Relaxed structures from a DFT study of these cases:
- the reaction Ag(NH3)* + NH3(g) → Ag(NH3)2* at a top Ag atom (originally bonded to 4 Cl) on AgCl(100)
- the reaction Ag* + Cl* → Ag vacancy + AgCl(g) at a top Ag atom (originally bonded to 4 Cl) on AgCl(100)
- a top Ag atom (originally bonded to 4 Cl) carrying 1 NH3 on AgCl(100)
- a top Ag atom (originally bonded to 4 Cl) carrying 2 NH3 on AgCl(100)

They can include metastable forms and reference structures, such as a clean host or a free molecule. Learned potentials proposed many of the starting structures, and made any amorphous part.

A slab (Ag48Cl48H6N2), relaxed in r2SCAN+rVV10 with the first 24 atoms held:
104
Lattice="14.0213 0 0 5.3928 12.9428 0 0 0 27.5" pbc="T T F"
Cl 13.381 0.359 6.003
Cl 8.549 1.81 6.003
Cl 2.591 2.523 6
Cl 11.781 3.973 6.004
Cl 5.829 4.673 6.002
Cl 15.015 6.129 6.002
Cl 9.067 6.83 6.003
Cl 4.235 8.28 6.004
Cl 12.298 8.995 6
Cl 7.466 10.445 6.003
Cl 15.536 11.145 6.001
Cl 10.701 12.6 6.002
Ag 2.151 0.053 6.426
Ag 11.001 1.276 6.421
Ag 5.385 2.205 6.422
Ag 14.23 3.431 6.425
Ag 8.618 4.361 6.425
Ag 3.445 5.585 6.424
Ag 11.858 6.525 6.427
Ag 6.687 7.746 6.421
Ag 15.091 8.678 6.423
Ag 9.914 9.901 6.424
Ag 18.325 10.831 6.424
Ag 13.153 12.059 6.423
Ag 14.023 0.01 8.669
Ag 8.606 1.068 8.674
Ag 3.242 2.132 8.65
Ag 11.84 3.22 8.668
Ag 15.103 5.379 8.677
Ag 9.748 6.472 8.664
Ag 4.295 7.536 8.658
Ag 12.953 8.634 8.677
Ag 7.525 9.681 8.671
Ag 16.192 10.797 8.666
Ag 10.758 11.862 8.674
Ag 6.497 4.305 8.82
Cl 11.276 0.53 9.014
Cl 5.955 1.673 9.036
Cl 14.521 2.695 9.011
Cl 9.191 3.819 9.029
Cl 3.768 4.818 9.008
Cl 12.448 5.96 9.01
Cl 6.973 6.953 8.995
Cl 15.67 8.108 9.002
Cl 10.191 9.143 9.011
Cl 4.881 10.259 9.005
Cl 13.426 11.303 9.003
Cl 8.099 12.405 9.008
Cl 3.185 2.154 11.448
Cl 13.989 0.018 11.451
Cl 8.6 1.061 11.47
Cl 11.829 3.266 11.472
Cl 15.094 5.425 11.494
Cl 9.765 6.55 11.495
Cl 4.279 7.563 11.467
Cl 12.968 8.669 11.483
Cl 7.477 9.686 11.485
Cl 16.171 10.813 11.454
Cl 10.708 11.884 11.462
Cl 6.561 4.338 11.735
Ag 3.83 4.816 11.709
Ag 7.078 6.996 11.731
Ag 14.515 2.73 11.822
Ag 12.433 5.982 11.822
Ag 15.648 8.118 11.831
Ag 10.226 9.232 11.83
Ag 4.814 10.277 11.849
Ag 13.413 11.348 11.814
Ag 8.039 12.428 11.829
Ag 11.278 0.565 11.868
Ag 5.918 1.697 11.851
Ag 9.157 3.768 11.867
Ag 5.096 6.689 13.806
Ag 3.478 1.529 14.04
Ag 12.324 2.483 13.999
Ag 10.106 5.676 13.975
Ag 8.069 9.138 14.044
Ag 16.603 10.089 13.995
Ag 5.784 12.176 14.027
Ag 9.11 0.528 14.08
Ag 15.244 4.823 14.1
Ag 13.257 8.024 14.095
Ag 11.279 11.327 14.06
Cl 3.815 4.47 14.389
Cl 5.951 0.956 14.458
Cl 0.942 2.148 14.486
Cl 9.678 2.985 14.49
Cl 12.616 5.276 14.514
Cl 10.843 8.832 14.503
Cl 5.102 9.349 14.492
Cl 14.031 11.023 14.47
Cl 8.234 11.703 14.505
Cl 17.339 12.774 14.474
Cl 7.738 6.66 14.585
Cl 15.712 7.585 14.584
H 6.278 3.078 15.706
H 7.599 4.021 15.663
N 6.778 3.801 16.224
Ag 5.549 5.552 16.465
H 3.374 7.124 16.491
H 4.673 8.094 16.571
N 4.282 7.23 16.944
H 7.119 3.364 17.072
H 4.118 7.36 17.936

A slab (Ag48Cl48H6N2), relaxed in r2SCAN+rVV10 with the first 24 atoms held:
104
Lattice="14.0213 0 0 5.3928 12.9428 0 0 0 27.5" pbc="T T F"
Cl 13.381 0.359 6.003
Cl 8.549 1.81 6.003
Cl 2.591 2.523 6
Cl 11.781 3.973 6.004
Cl 5.829 4.673 6.002
Cl 15.015 6.129 6.002
Cl 9.067 6.83 6.003
Cl 4.235 8.28 6.004
Cl 12.298 8.995 6
Cl 7.466 10.445 6.003
Cl 15.536 11.145 6.001
Cl 10.701 12.6 6.002
Ag 2.151 0.053 6.426
Ag 11.001 1.276 6.421
Ag 5.385 2.205 6.422
Ag 14.23 3.431 6.425
Ag 8.618 4.361 6.425
Ag 3.445 5.585 6.424
Ag 11.858 6.525 6.427
Ag 6.687 7.746 6.421
Ag 15.091 8.678 6.423
Ag 9.914 9.901 6.424
Ag 18.325 10.831 6.424
Ag 13.153 12.059 6.423
Ag 8.607 1.07 8.645
Ag 11.859 3.223 8.644
Ag 3.257 2.138 8.66
Ag 15.108 5.368 8.676
Ag 9.744 6.485 8.665
Ag 4.309 7.523 8.669
Ag 12.956 8.641 8.673
Ag 7.519 9.673 8.676
Ag 16.196 10.791 8.678
Ag 10.759 11.859 8.655
Ag 5.403 12.932 8.682
Ag 6.486 4.316 8.836
Cl 11.29 0.517 8.994
Cl 5.953 1.665 9.019
Cl 14.537 2.659 9.002
Cl 9.199 3.816 9.013
Cl 3.757 4.819 9.028
Cl 12.457 5.967 9.008
Cl 6.981 6.959 9.021
Cl 15.674 8.122 9.023
Cl 10.201 9.156 9.006
Cl 4.869 10.264 9.027
Cl 13.446 11.308 8.997
Cl 8.09 12.41 9.021
Cl 8.588 1.085 11.428
Cl 11.863 3.253 11.419
Cl 10.727 11.89 11.436
Cl 13.987 0.003 11.515
Cl 3.196 2.161 11.475
Cl 15.082 5.399 11.477
Cl 9.75 6.555 11.472
Cl 4.3 7.542 11.472
Cl 12.944 8.693 11.48
Cl 7.503 9.678 11.479
Cl 16.163 10.88 11.504
Cl 6.539 4.282 11.704
Ag 11.326 0.601 11.797
Ag 14.544 2.728 11.819
Ag 9.165 3.834 11.822
Ag 3.824 4.837 11.8
Ag 12.423 5.989 11.824
Ag 7.003 6.961 11.837
Ag 15.652 8.119 11.804
Ag 10.204 9.227 11.847
Ag 13.416 11.352 11.798
Ag 8.053 12.414 11.841
Ag 5.911 1.676 11.859
Ag 4.824 10.235 11.866
Ag 9.199 0.451 13.876
Ag 12.432 2.464 13.935
Ag 3.523 1.491 14.041
Ag 10.183 5.744 13.977
Ag 4.945 6.798 14.009
Ag 16.612 10.069 14
Ag 11.213 11.179 13.993
Ag 15.39 4.792 14.073
Ag 13.274 7.96 14.075
Ag 8.022 9.085 14.066
Ag 5.743 12.145 14.065
Cl 9.791 2.997 14.351
Cl 5.957 0.797 14.46
Cl 1.013 2.118 14.506
Cl 3.954 4.497 14.499
Cl 12.696 5.215 14.475
Cl 7.736 6.596 14.539
Cl 15.738 7.564 14.47
Cl 10.854 8.708 14.536
Cl 5.101 9.376 14.5
Cl 14.011 10.972 14.514
Cl 8.22 11.645 14.494
Cl 17.293 12.806 14.615
H 6.089 3.454 15.477
H 7.424 4.357 15.686
N 6.871 3.614 16.11
Ag 8.051 1.795 16.31
H 10.214 0.206 16.682
H 14.287 12.199 16.667
N 9.257 0.138 17.025
H 6.472 3.998 16.96
H 9.293 0.083 18.037

A slab (Ag48Cl48H6N2), relaxed in r2SCAN+rVV10 with the first 24 atoms held:
104
Lattice="14.0213 0 0 5.3928 12.9428 0 0 0 27.5" pbc="T T F"
Cl 13.381 0.359 6.003
Cl 8.549 1.81 6.003
Cl 2.591 2.523 6
Cl 11.781 3.973 6.004
Cl 5.829 4.673 6.002
Cl 15.015 6.129 6.002
Cl 9.067 6.83 6.003
Cl 4.235 8.28 6.004
Cl 12.298 8.995 6
Cl 7.466 10.445 6.003
Cl 15.536 11.145 6.001
Cl 10.701 12.6 6.002
Ag 2.151 0.053 6.426
Ag 11.001 1.276 6.421
Ag 5.385 2.205 6.422
Ag 14.23 3.431 6.425
Ag 8.618 4.361 6.425
Ag 3.445 5.585 6.424
Ag 11.858 6.525 6.427
Ag 6.687 7.746 6.421
Ag 15.091 8.678 6.423
Ag 9.914 9.901 6.424
Ag 18.325 10.831 6.424
Ag 13.153 12.059 6.423
Ag 11.867 3.203 8.633
Ag 0.01 0.022 8.655
Ag 8.604 1.056 8.66
Ag 3.275 2.166 8.665
Ag 15.134 5.38 8.671
Ag 9.733 6.432 8.67
Ag 4.291 7.555 8.653
Ag 12.937 8.63 8.728
Ag 7.511 9.674 8.668
Ag 16.183 10.802 8.666
Ag 10.753 11.862 8.675
Ag 6.509 4.308 8.857
Cl 11.273 0.514 8.997
Cl 5.953 1.672 9.038
Cl 14.58 2.698 8.989
Cl 9.195 3.815 9.027
Cl 3.807 4.852 9.023
Cl 12.453 5.987 9.004
Cl 6.998 6.953 9.026
Cl 15.612 8.132 9.027
Cl 10.192 9.089 8.989
Cl 4.889 10.274 9.009
Cl 13.369 11.264 9.009
Cl 8.137 12.41 8.997
Cl 14.003 0.04 11.414
Cl 8.604 1.04 11.417
Cl 11.916 3.232 11.375
Cl 4.286 7.618 11.422
Cl 16.134 10.82 11.436
Cl 3.217 2.207 11.481
Cl 15.138 5.457 11.466
Cl 7.543 9.691 11.482
Cl 10.7 11.906 11.519
Cl 9.713 6.389 11.567
Ag 12.452 5.922 11.744
Cl 12.747 8.688 11.688
Ag 10.134 9.275 11.724
Ag 14.568 2.769 11.805
Cl 6.557 4.278 11.802
Ag 3.863 4.901 11.775
Ag 6.913 6.962 11.795
Ag 15.606 8.164 11.792
Ag 4.815 10.335 11.844
Ag 13.432 11.356 11.806
Ag 8.012 12.492 11.792
Ag 11.269 0.589 11.887
Ag 5.946 1.673 11.89
Ag 9.202 3.719 11.88
Ag 10.343 7.29 13.796
Ag 12.484 2.618 13.96
Ag 4.775 7.05 14.032
Ag 11.123 11.207 14.019
Ag 5.836 12.342 14.032
Ag 9.068 0.568 14.105
Ag 3.696 1.897 14.097
Ag 15.263 4.992 14.132
Ag 8.089 9.502 14.149
Ag 16.545 10.291 14.079
Ag 13.241 8.263 14.322
Cl 9.882 2.925 14.355
Cl 12.639 5.475 14.415
Cl 7.589 7.084 14.442
Cl 15.73 7.747 14.45
Cl 5.061 9.608 14.442
Cl 17.373 12.879 14.444
Cl 6.03 0.912 14.486
Cl 1.042 2.285 14.481
H 6.854 4.16 14.461
Cl 3.84 4.72 14.495
Cl 13.948 11.09 14.48
Cl 8.321 11.957 14.513
N 6.963 4.005 15.463
Cl 11.009 9.029 15.454
H 6.964 2.995 15.58
H 6.108 4.355 15.883
Ag 8.797 4.98 16.062
H 11.351 5.65 16.428
N 10.525 5.893 16.975
H 10.471 6.908 16.986
H 10.675 5.58 17.926

A slab (Ag48Cl48H6N2), relaxed in r2SCAN+rVV10 with the first 24 atoms held:
104
Lattice="14.0213 0 0 5.3928 12.9428 0 0 0 27.5" pbc="T T F"
Cl 13.381 0.359 6.003
Cl 8.549 1.81 6.003
Cl 2.591 2.523 6
Cl 11.781 3.973 6.004
Cl 5.829 4.673 6.002
Cl 15.015 6.129 6.002
Cl 9.067 6.83 6.003
Cl 4.235 8.28 6.004
Cl 12.298 8.995 6
Cl 7.466 10.445 6.003
Cl 15.536 11.145 6.001
Cl 10.701 12.6 6.002
Ag 2.151 0.053 6.426
Ag 11.001 1.276 6.421
Ag 5.385 2.205 6.422
Ag 14.23 3.431 6.425
Ag 8.618 4.361 6.425
Ag 3.445 5.585 6.424
Ag 11.858 6.525 6.427
Ag 6.687 7.746 6.421
Ag 15.091 8.678 6.423
Ag 9.914 9.901 6.424
Ag 18.325 10.831 6.424
Ag 13.153 12.059 6.423
Ag 14.022 0.006 8.675
Ag 8.607 1.065 8.673
Ag 3.238 2.13 8.658
Ag 11.839 3.218 8.669
Ag 15.106 5.375 8.675
Ag 9.752 6.471 8.668
Ag 4.295 7.533 8.661
Ag 12.953 8.632 8.684
Ag 7.52 9.685 8.669
Ag 16.185 10.794 8.668
Ag 10.756 11.858 8.675
Ag 6.501 4.308 8.822
Cl 11.274 0.529 9.014
Cl 5.958 1.677 9.034
Cl 14.518 2.691 9.01
Cl 9.19 3.823 9.029
Cl 3.772 4.81 9.005
Cl 12.448 5.958 9.01
Cl 6.974 6.956 8.988
Cl 15.671 8.102 9.002
Cl 10.187 9.137 9.011
Cl 4.875 10.261 9.007
Cl 13.422 11.298 9.002
Cl 8.1 12.407 9.009
Cl 13.991 0.022 11.461
Cl 8.596 1.062 11.47
Cl 3.193 2.145 11.462
Cl 11.821 3.271 11.476
Cl 15.098 5.406 11.491
Cl 9.765 6.55 11.507
Cl 4.277 7.558 11.467
Cl 12.977 8.659 11.495
Cl 7.466 9.691 11.484
Cl 16.165 10.819 11.457
Cl 10.709 11.874 11.461
Cl 6.561 4.36 11.748
Ag 3.825 4.807 11.707
Ag 7.087 7.012 11.717
Ag 5.923 1.708 11.831
Ag 14.513 2.728 11.821
Ag 12.439 5.984 11.822
Ag 15.654 8.111 11.827
Ag 10.223 9.227 11.825
Ag 13.406 11.344 11.815
Ag 8.044 12.428 11.833
Ag 11.278 0.568 11.868
Ag 9.15 3.767 11.868
Ag 4.803 10.279 11.854
Ag 5.129 6.676 13.792
Ag 12.307 2.489 14.002
Ag 10.079 5.666 13.985
Ag 8.048 9.147 14.047
Ag 16.592 10.097 13.999
Ag 5.754 12.175 14.043
Ag 9.097 0.533 14.081
Ag 3.417 1.55 14.08
Ag 15.21 4.85 14.113
Ag 13.21 8.061 14.138
Ag 11.265 11.382 14.083
Cl 5.905 1.005 14.443
Cl 3.775 4.5 14.392
Cl 14.918 2.171 14.507
Cl 9.677 2.982 14.504
Cl 12.592 5.306 14.519
Cl 10.808 8.887 14.508
Cl 5.102 9.345 14.491
Cl 14.002 11.039 14.477
Cl 8.208 11.72 14.504
Cl 17.314 12.764 14.482
Cl 7.733 6.664 14.608
Cl 15.671 7.617 14.575
H 6.287 3.065 15.722
H 7.61 4.006 15.709
N 6.773 3.791 16.249
Ag 5.539 5.543 16.459
H 3.354 7.098 16.458
H 4.642 8.08 16.563
N 4.252 7.211 16.926
H 7.091 3.359 17.109
H 4.072 7.336 17.915
